Relaxed structures from a DFT study of BuOH adsorbed on diamond(100)-(2×1), with one H on each dimer atom

They can include metastable forms and reference structures, such as a clean host or a free molecule. Learned potentials proposed many of the starting structures, and made any amorphous part.

A slab (C132H42O), relaxed in r2SCAN+rVV10 with the first 64 atoms held:
175
Lattice="10.0616 0 0 0 10.0616 0 0 0 29" pbc="T T F"
H 0 0.053 5.001
H 2.515 0.054 5
H 5.031 0.055 5
H 7.546 0.054 5
H 0 2.539 5.028
H 2.516 2.54 5.028
H 5.031 2.541 5.029
H 7.546 2.54 5.028
H 0 5.085 5
H 2.516 5.085 5
H 5.031 5.085 5.001
H 7.546 5.085 5
H 0 7.57 5.028
H 2.517 7.57 5.029
H 5.031 7.57 5.028
H 7.545 7.57 5.029
C 0 0.473 6.012
C 2.515 0.473 6.011
C 5.031 0.474 6.012
C 7.546 0.473 6.011
C 0 2.096 6.029
C 2.515 2.097 6.029
C 5.031 2.097 6.03
C 7.546 2.097 6.029
C 0 5.504 6.012
C 2.515 5.504 6.012
C 5.031 5.504 6.012
C 7.546 5.504 6.012
C 0 7.127 6.03
C 2.516 7.127 6.03
C 5.031 7.127 6.029
C 7.546 7.127 6.03
C 1.258 0.11 6.818
C 3.773 0.11 6.818
C 6.288 0.11 6.818
C 8.804 0.11 6.818
C 1.258 2.446 6.843
C 3.773 2.446 6.844
C 6.289 2.446 6.844
C 8.804 2.446 6.843
C 1.258 5.141 6.818
C 3.773 5.141 6.819
C 6.288 5.141 6.819
C 8.804 5.141 6.818
C 1.258 7.477 6.843
C 3.774 7.477 6.843
C 6.288 7.477 6.843
C 8.804 7.477 6.843
C 1.258 3.808 7.638
C 3.773 3.808 7.638
C 6.289 3.808 7.638
C 8.804 3.808 7.638
C 1.258 8.839 7.638
C 3.773 8.839 7.638
C 6.288 8.839 7.638
C 8.804 8.839 7.638
C 1.258 1.258 7.823
C 3.773 1.258 7.823
C 6.288 1.258 7.823
C 8.804 1.258 7.823
C 1.258 6.289 7.823
C 3.773 6.289 7.824
C 6.288 6.289 7.824
C 8.804 6.289 7.823
C 0 3.809 8.563
C 2.515 3.809 8.563
C 5.031 3.808 8.563
C 7.546 3.809 8.563
C 0 8.839 8.563
C 2.515 8.839 8.563
C 5.031 8.839 8.563
C 7.546 8.839 8.563
C 0 1.261 8.675
C 2.515 1.261 8.675
C 5.031 1.261 8.675
C 7.546 1.261 8.675
C 0 6.292 8.675
C 2.515 6.292 8.675
C 5.031 6.292 8.675
C 7.546 6.292 8.675
C 0 2.556 9.456
C 2.515 2.556 9.456
C 5.031 2.556 9.456
C 7.546 2.555 9.456
C 0 7.587 9.457
C 2.515 7.587 9.457
C 5.031 7.587 9.457
C 7.546 7.586 9.457
C 0 0.008 9.569
C 2.515 0.008 9.569
C 5.031 0.008 9.569
C 7.546 0.008 9.569
C 0 5.039 9.568
C 2.515 5.039 9.569
C 5.031 5.039 9.569
C 7.546 5.039 9.569
C 1.257 2.559 10.307
C 3.773 2.558 10.307
C 6.288 2.558 10.308
C 8.804 2.558 10.307
C 1.258 7.589 10.309
C 3.773 7.589 10.309
C 6.289 7.589 10.308
C 8.804 7.589 10.309
C 1.258 0.009 10.494
C 3.773 0.009 10.494
C 6.288 0.009 10.494
C 8.804 0.009 10.494
C 1.258 5.04 10.494
C 3.773 5.039 10.494
C 6.288 5.04 10.494
C 8.804 5.04 10.494
C 1.258 1.372 11.288
C 3.773 1.371 11.288
C 6.288 1.371 11.289
C 8.804 1.371 11.289
C 1.259 3.707 11.312
C 3.773 3.706 11.312
C 6.288 3.707 11.313
C 8.803 3.707 11.312
C 1.259 6.401 11.29
C 3.773 6.402 11.289
C 6.288 6.402 11.289
C 8.804 6.401 11.289
C 1.258 8.738 11.314
C 3.773 8.738 11.314
C 6.288 8.738 11.313
C 8.804 8.738 11.314
C 0 1.722 12.101
C 2.515 1.722 12.1
C 5.03 1.722 12.102
C 7.546 1.721 12.102
C 0 3.345 12.117
C 2.516 3.345 12.121
C 5.03 3.344 12.12
C 7.546 3.344 12.119
C 0 6.752 12.102
C 2.516 6.751 12.104
C 5.031 6.752 12.103
C 7.546 6.752 12.103
C 0 8.375 12.12
C 2.516 8.375 12.121
C 5.031 8.374 12.119
C 7.546 8.375 12.12
H 0 1.279 13.104
H 2.516 1.274 13.098
H 5.031 1.279 13.104
H 7.546 1.28 13.105
H 2.518 3.771 13.128
H 5.027 3.765 13.131
H 7.546 3.764 13.131
H 10.06 3.771 13.126
H 0 6.31 13.105
H 2.518 6.306 13.105
H 5.029 6.311 13.105
H 7.545 6.311 13.105
H 0.001 8.795 13.132
H 2.517 8.795 13.133
H 5.032 8.792 13.13
H 7.545 8.795 13.131
H 1.019 2.712 14.83
H 3.469 2.297 14.929
H 4.276 9.957 15.001
H 1.812 0.391 15.058
H 1.284 4.929 15.449
O 2.059 4.37 15.549
C 1.619 3.019 15.698
C 2.835 2.129 15.807
C 2.461 0.654 15.902
H 3.402 8.752 15.948
C 3.682 9.806 15.906
H 0.991 2.915 16.594
H 3.425 2.428 16.68
H 1.866 0.483 16.806
H 4.327 10.018 16.761

A slab (C132H42O), relaxed in r2SCAN+rVV10 with the first 64 atoms held:
175
Lattice="10.0616 0 0 0 10.0616 0 0 0 29" pbc="T T F"
H 0 0.053 5.001
H 2.515 0.054 5
H 5.031 0.055 5
H 7.546 0.054 5
H 0 2.539 5.028
H 2.516 2.54 5.028
H 5.031 2.541 5.029
H 7.546 2.54 5.028
H 0 5.085 5
H 2.516 5.085 5
H 5.031 5.085 5.001
H 7.546 5.085 5
H 0 7.57 5.028
H 2.517 7.57 5.029
H 5.031 7.57 5.028
H 7.545 7.57 5.029
C 0 0.473 6.012
C 2.515 0.473 6.011
C 5.031 0.474 6.012
C 7.546 0.473 6.011
C 0 2.096 6.029
C 2.515 2.097 6.029
C 5.031 2.097 6.03
C 7.546 2.097 6.029
C 0 5.504 6.012
C 2.515 5.504 6.012
C 5.031 5.504 6.012
C 7.546 5.504 6.012
C 0 7.127 6.03
C 2.516 7.127 6.03
C 5.031 7.127 6.029
C 7.546 7.127 6.03
C 1.258 0.11 6.818
C 3.773 0.11 6.818
C 6.288 0.11 6.818
C 8.804 0.11 6.818
C 1.258 2.446 6.843
C 3.773 2.446 6.844
C 6.289 2.446 6.844
C 8.804 2.446 6.843
C 1.258 5.141 6.818
C 3.773 5.141 6.819
C 6.288 5.141 6.819
C 8.804 5.141 6.818
C 1.258 7.477 6.843
C 3.774 7.477 6.843
C 6.288 7.477 6.843
C 8.804 7.477 6.843
C 1.258 3.808 7.638
C 3.773 3.808 7.638
C 6.289 3.808 7.638
C 8.804 3.808 7.638
C 1.258 8.839 7.638
C 3.773 8.839 7.638
C 6.288 8.839 7.638
C 8.804 8.839 7.638
C 1.258 1.258 7.823
C 3.773 1.258 7.823
C 6.288 1.258 7.823
C 8.804 1.258 7.823
C 1.258 6.289 7.823
C 3.773 6.289 7.824
C 6.288 6.289 7.824
C 8.804 6.289 7.823
C 0 3.809 8.563
C 2.515 3.809 8.563
C 5.031 3.808 8.563
C 7.546 3.809 8.563
C 0 8.839 8.563
C 2.515 8.839 8.563
C 5.031 8.839 8.563
C 7.546 8.839 8.563
C 0 1.261 8.675
C 2.515 1.261 8.675
C 5.031 1.261 8.675
C 7.546 1.261 8.675
C 0 6.292 8.675
C 2.515 6.292 8.675
C 5.03 6.292 8.675
C 7.546 6.292 8.675
C 0 2.556 9.456
C 2.515 2.556 9.456
C 5.031 2.556 9.457
C 7.546 2.556 9.456
C 0 7.586 9.457
C 2.515 7.586 9.457
C 5.03 7.586 9.457
C 7.546 7.586 9.456
C 0 0.008 9.568
C 2.515 0.008 9.569
C 5.031 0.008 9.569
C 7.546 0.008 9.568
C 0 5.039 9.569
C 2.515 5.039 9.569
C 5.031 5.039 9.569
C 7.546 5.039 9.569
C 1.258 2.558 10.307
C 3.773 2.558 10.308
C 6.288 2.558 10.308
C 8.804 2.558 10.307
C 1.258 7.589 10.308
C 3.773 7.589 10.309
C 6.288 7.589 10.308
C 8.804 7.589 10.308
C 1.258 0.009 10.494
C 3.773 0.009 10.494
C 6.288 0.009 10.493
C 8.804 0.009 10.493
C 1.258 5.04 10.494
C 3.773 5.04 10.494
C 6.288 5.039 10.494
C 8.804 5.04 10.494
C 1.258 1.371 11.288
C 3.773 1.371 11.289
C 6.288 1.371 11.289
C 8.804 1.371 11.288
C 1.258 3.707 11.313
C 3.773 3.707 11.313
C 6.288 3.707 11.313
C 8.804 3.707 11.313
C 1.258 6.402 11.29
C 3.772 6.402 11.29
C 6.288 6.401 11.289
C 8.805 6.402 11.289
C 1.257 8.738 11.313
C 3.772 8.738 11.314
C 6.288 8.738 11.312
C 8.805 8.738 11.313
C 0 1.721 12.1
C 2.515 1.721 12.102
C 5.031 1.721 12.102
C 7.546 1.722 12.101
C 0 3.343 12.119
C 2.515 3.344 12.119
C 5.031 3.344 12.12
C 7.547 3.344 12.119
C 0 6.754 12.103
C 2.515 6.753 12.104
C 5.031 6.752 12.103
C 7.546 6.752 12.101
C 0 8.376 12.12
C 2.515 8.375 12.12
C 5.031 8.375 12.119
C 7.546 8.374 12.117
H 0.001 1.275 13.099
H 2.515 1.278 13.104
H 5.03 1.28 13.105
H 7.545 1.281 13.104
H 0.001 3.763 13.131
H 2.516 3.767 13.129
H 5.03 3.763 13.131
H 7.547 3.763 13.131
H 0.002 6.319 13.108
H 2.513 6.314 13.107
H 5.03 6.311 13.105
H 7.546 6.307 13.103
H 0.002 8.783 13.134
H 2.512 8.792 13.133
H 5.031 8.795 13.131
H 7.543 8.796 13.127
H 8.379 9.934 14.743
H 0.757 0.217 14.986
H 9.196 2.172 15.049
H 1.6 2.61 15.038
H 8.526 7.736 15.307
O 9.297 8.252 15.56
C 8.906 9.62 15.656
C 0.083 0.406 15.83
C 9.816 1.892 15.91
C 1.001 2.764 15.94
H 0.751 3.826 15.996
H 8.221 9.77 16.502
H 0.617 0.085 16.731
H 9.205 2.083 16.799
H 1.63 2.522 16.799

A slab (C132H42O), relaxed in r2SCAN+rVV10 with the first 64 atoms held:
175
Lattice="10.0616 0 0 0 10.0616 0 0 0 29" pbc="T T F"
H 0 0.053 5.001
H 2.515 0.054 5
H 5.031 0.055 5
H 7.546 0.054 5
H 0 2.539 5.028
H 2.516 2.54 5.028
H 5.031 2.541 5.029
H 7.546 2.54 5.028
H 0 5.085 5
H 2.516 5.085 5
H 5.031 5.085 5.001
H 7.546 5.085 5
H 0 7.57 5.028
H 2.517 7.57 5.029
H 5.031 7.57 5.028
H 7.545 7.57 5.029
C 0 0.473 6.012
C 2.515 0.473 6.011
C 5.031 0.474 6.012
C 7.546 0.473 6.011
C 0 2.096 6.029
C 2.515 2.097 6.029
C 5.031 2.097 6.03
C 7.546 2.097 6.029
C 0 5.504 6.012
C 2.515 5.504 6.012
C 5.031 5.504 6.012
C 7.546 5.504 6.012
C 0 7.127 6.03
C 2.516 7.127 6.03
C 5.031 7.127 6.029
C 7.546 7.127 6.03
C 1.258 0.11 6.818
C 3.773 0.11 6.818
C 6.288 0.11 6.818
C 8.804 0.11 6.818
C 1.258 2.446 6.843
C 3.773 2.446 6.844
C 6.289 2.446 6.844
C 8.804 2.446 6.843
C 1.258 5.141 6.818
C 3.773 5.141 6.819
C 6.288 5.141 6.819
C 8.804 5.141 6.818
C 1.258 7.477 6.843
C 3.774 7.477 6.843
C 6.288 7.477 6.843
C 8.804 7.477 6.843
C 1.258 3.808 7.638
C 3.773 3.808 7.638
C 6.289 3.808 7.638
C 8.804 3.808 7.638
C 1.258 8.839 7.638
C 3.773 8.839 7.638
C 6.288 8.839 7.638
C 8.804 8.839 7.638
C 1.258 1.258 7.823
C 3.773 1.258 7.823
C 6.288 1.258 7.823
C 8.804 1.258 7.823
C 1.258 6.289 7.823
C 3.773 6.289 7.824
C 6.288 6.289 7.824
C 8.804 6.289 7.823
C 0 3.809 8.563
C 2.515 3.809 8.563
C 5.031 3.809 8.563
C 7.546 3.809 8.563
C 0 8.839 8.563
C 2.515 8.839 8.563
C 5.031 8.839 8.563
C 7.546 8.839 8.563
C 0 1.261 8.675
C 2.515 1.261 8.675
C 5.031 1.261 8.675
C 7.546 1.261 8.675
C 0 6.292 8.675
C 2.515 6.292 8.675
C 5.031 6.292 8.675
C 7.546 6.292 8.675
C 0 2.556 9.457
C 2.515 2.555 9.456
C 5.031 2.556 9.456
C 7.546 2.556 9.456
C 0 7.587 9.457
C 2.515 7.587 9.457
C 5.031 7.587 9.457
C 7.546 7.587 9.457
C 0 0.008 9.569
C 2.515 0.008 9.569
C 5.031 0.008 9.569
C 7.546 0.008 9.569
C 0 5.039 9.569
C 2.515 5.039 9.569
C 5.031 5.039 9.569
C 7.546 5.039 9.569
C 1.258 2.559 10.308
C 3.772 2.559 10.307
C 6.289 2.559 10.308
C 8.804 2.558 10.308
C 1.258 7.589 10.309
C 3.773 7.589 10.308
C 6.289 7.589 10.308
C 8.804 7.589 10.308
C 1.258 0.009 10.494
C 3.773 0.008 10.494
C 6.289 0.009 10.494
C 8.804 0.009 10.494
C 1.258 5.04 10.495
C 3.773 5.04 10.494
C 6.289 5.04 10.494
C 8.804 5.04 10.494
C 1.257 1.371 11.289
C 3.773 1.371 11.288
C 6.289 1.371 11.288
C 8.804 1.371 11.289
C 1.258 3.707 11.314
C 3.773 3.706 11.312
C 6.288 3.707 11.313
C 8.804 3.707 11.313
C 1.258 6.402 11.29
C 3.773 6.402 11.289
C 6.288 6.402 11.289
C 8.804 6.402 11.289
C 1.258 8.738 11.314
C 3.773 8.738 11.313
C 6.289 8.738 11.313
C 8.804 8.738 11.313
C 0 1.722 12.103
C 2.515 1.722 12.101
C 5.031 1.723 12.099
C 7.546 1.722 12.102
C 0 3.345 12.12
C 2.516 3.346 12.122
C 5.03 3.346 12.119
C 7.546 3.344 12.119
C 0 6.752 12.103
C 2.516 6.751 12.103
C 5.03 6.753 12.102
C 7.546 6.752 12.103
C 0 8.375 12.12
C 2.516 8.374 12.12
C 5.031 8.375 12.119
C 7.546 8.375 12.12
H 0 1.281 13.105
H 2.507 1.271 13.101
H 5.037 1.27 13.099
H 7.546 1.28 13.105
H 0.001 3.763 13.131
H 2.52 3.764 13.133
H 5.021 3.765 13.127
H 7.549 3.763 13.13
H 0 6.311 13.105
H 2.517 6.31 13.105
H 5.029 6.312 13.102
H 7.547 6.314 13.106
H 0 8.794 13.131
H 2.515 8.793 13.132
H 5.031 8.793 13.131
H 7.546 8.794 13.132
H 3.782 2.137 14.723
H 6.297 5.017 14.704
H 5.97 2.558 14.968
H 4.624 5.311 15.134
O 3.944 2.837 15.362
H 6.007 7.361 15.493
C 5.632 5.224 15.552
C 5.293 2.733 15.817
C 6.038 6.535 16.207
H 5.397 1.89 16.512
C 5.663 4.033 16.501
H 7.053 6.479 16.608
H 6.664 3.923 16.932
H 5.369 6.784 17.034
H 4.975 4.203 17.336

A slab (C132H42O), relaxed in r2SCAN+rVV10 with the first 64 atoms held:
175
Lattice="10.0616 0 0 0 10.0616 0 0 0 29" pbc="T T F"
H 0 0.053 5.001
H 2.515 0.054 5
H 5.031 0.055 5
H 7.546 0.054 5
H 0 2.539 5.028
H 2.516 2.54 5.028
H 5.031 2.541 5.029
H 7.546 2.54 5.028
H 0 5.085 5
H 2.516 5.085 5
H 5.031 5.085 5.001
H 7.546 5.085 5
H 0 7.57 5.028
H 2.517 7.57 5.029
H 5.031 7.57 5.028
H 7.545 7.57 5.029
C 0 0.473 6.012
C 2.515 0.473 6.011
C 5.031 0.474 6.012
C 7.546 0.473 6.011
C 0 2.096 6.029
C 2.515 2.097 6.029
C 5.031 2.097 6.03
C 7.546 2.097 6.029
C 0 5.504 6.012
C 2.515 5.504 6.012
C 5.031 5.504 6.012
C 7.546 5.504 6.012
C 0 7.127 6.03
C 2.516 7.127 6.03
C 5.031 7.127 6.029
C 7.546 7.127 6.03
C 1.258 0.11 6.818
C 3.773 0.11 6.818
C 6.288 0.11 6.818
C 8.804 0.11 6.818
C 1.258 2.446 6.843
C 3.773 2.446 6.844
C 6.289 2.446 6.844
C 8.804 2.446 6.843
C 1.258 5.141 6.818
C 3.773 5.141 6.819
C 6.288 5.141 6.819
C 8.804 5.141 6.818
C 1.258 7.477 6.843
C 3.774 7.477 6.843
C 6.288 7.477 6.843
C 8.804 7.477 6.843
C 1.258 3.808 7.638
C 3.773 3.808 7.638
C 6.289 3.808 7.638
C 8.804 3.808 7.638
C 1.258 8.839 7.638
C 3.773 8.839 7.638
C 6.288 8.839 7.638
C 8.804 8.839 7.638
C 1.258 1.258 7.823
C 3.773 1.258 7.823
C 6.288 1.258 7.823
C 8.804 1.258 7.823
C 1.258 6.289 7.823
C 3.773 6.289 7.824
C 6.288 6.289 7.824
C 8.804 6.289 7.823
C 0 3.809 8.563
C 2.515 3.809 8.564
C 5.031 3.809 8.564
C 7.546 3.809 8.564
C 0 8.839 8.563
C 2.515 8.839 8.563
C 5.031 8.839 8.563
C 7.546 8.839 8.563
C 0 1.261 8.675
C 2.515 1.261 8.675
C 5.031 1.261 8.675
C 7.546 1.261 8.675
C 0 6.292 8.675
C 2.515 6.292 8.675
C 5.031 6.292 8.675
C 7.546 6.292 8.675
C 0 2.556 9.457
C 2.515 2.556 9.457
C 5.031 2.556 9.457
C 7.546 2.556 9.457
C 0 7.586 9.456
C 2.515 7.586 9.456
C 5.031 7.587 9.457
C 7.546 7.587 9.457
C 0 0.009 9.568
C 2.515 0.009 9.568
C 5.031 0.009 9.569
C 7.546 0.009 9.568
C 0 5.039 9.569
C 2.515 5.039 9.569
C 5.031 5.039 9.569
C 7.546 5.039 9.569
C 1.258 2.558 10.309
C 3.773 2.558 10.309
C 6.288 2.558 10.309
C 8.804 2.558 10.308
C 1.258 7.588 10.307
C 3.773 7.589 10.307
C 6.288 7.589 10.308
C 8.804 7.589 10.308
C 1.258 0.009 10.493
C 3.773 0.009 10.494
C 6.288 0.009 10.494
C 8.804 0.009 10.493
C 1.258 5.04 10.495
C 3.773 5.04 10.495
C 6.289 5.04 10.495
C 8.804 5.04 10.495
C 1.258 1.37 11.289
C 3.773 1.371 11.289
C 6.288 1.371 11.29
C 8.804 1.371 11.289
C 1.258 3.707 11.314
C 3.773 3.707 11.314
C 6.288 3.707 11.314
C 8.804 3.707 11.314
C 1.258 6.402 11.29
C 3.773 6.403 11.289
C 6.288 6.402 11.29
C 8.804 6.402 11.29
C 1.258 8.737 11.309
C 3.773 8.738 11.311
C 6.288 8.738 11.313
C 8.804 8.738 11.312
C 0 1.721 12.102
C 2.515 1.721 12.103
C 5.031 1.721 12.103
C 7.546 1.721 12.103
C 0 3.344 12.12
C 2.515 3.344 12.121
C 5.031 3.344 12.12
C 7.546 3.344 12.12
C 0 6.754 12.103
C 2.516 6.753 12.104
C 5.03 6.752 12.104
C 7.546 6.753 12.103
C 0.001 8.377 12.117
C 2.515 8.375 12.116
C 5.03 8.374 12.118
C 7.546 8.376 12.119
H 2.515 1.28 13.106
H 5.03 1.28 13.106
H 7.547 1.28 13.105
H 10.059 1.28 13.105
H 0.001 3.763 13.132
H 2.516 3.765 13.131
H 5.03 3.764 13.131
H 7.546 3.763 13.131
H 0 6.313 13.106
H 2.523 6.319 13.108
H 5.023 6.314 13.106
H 7.547 6.311 13.106
H 0.004 8.802 13.124
H 2.513 8.798 13.123
H 5.028 8.796 13.13
H 7.546 8.799 13.129
H 1.462 7.664 14.894
H 0.95 0.015 14.984
H 3.345 9.353 15.007
H 9.075 8.44 15.145
H 4.833 7.652 15.445
O 3.905 7.413 15.523
C 1.688 8.234 15.801
C 3.156 8.598 15.785
C 0.784 9.459 15.874
C 9.372 9.088 15.975
H 8.732 9.972 15.956
H 1.494 7.566 16.647
H 1.067 0.018 16.732
H 3.448 9.038 16.749
H 9.169 8.546 16.902
